Relaxed crystal structures

DyBi2O4Cl (P4/mmm), relaxed in r2SCAN+rVV10:
{"group": "P4/mmm", "cell": {"a": 3.849, "c": 8.876}, "sites": [["Dy", "1a", 0, 0, 0], ["Bi", "2h", 0.5, 0.5, 0.2801], ["O", "4i", 0, 0.5, 0.1548], ["Cl", "1b", 0, 0, 0.5]]}

KBi2O3Cl (P6mm), relaxed in r2SCAN+rVV10:
{"group": "P6mm", "cell": {"a": 5.938, "c": 5.97}, "sites": [["K", "1a", 0, 0, 0], ["Bi", "2b", "1/3", "2/3", 0.3392], ["O", "3c", 0.5, 0, 0.1421], ["Cl", "1a", 0, 0, 0.5004]]}

LuBiO2Cl2 (R3m), relaxed in r2SCAN+rVV10:
{"group": "R3m", "cell": {"a": 3.816, "c": 28.111}, "sites": [["Lu", "3a", 0, 0, 0], ["Bi", "3a", 0, 0, 0.4372], ["O", "3a", 0, 0, 0.0785], ["O", "3a", 0, 0, 0.3533], ["Cl", "3a", 0, 0, 0.6081], ["Cl", "3a", 0, 0, 0.8368]]}

LuBiO2Cl2 (Amm2), relaxed in r2SCAN+rVV10:
{"group": "Amm2", "cell": {"a": 3.791, "b": 3.957, "c": 15.669}, "sites": [["Bi", "2a", 0, 0, 0.079], ["Lu", "2b", 0.5, 0, 0.4316], ["O", "2b", 0.5, 0, 0.9904], ["O", "2a", 0, 0, 0.5039], ["Cl", "2b", 0.5, 0, 0.6647], ["Cl", "2a", 0, 0, 0.312]]}
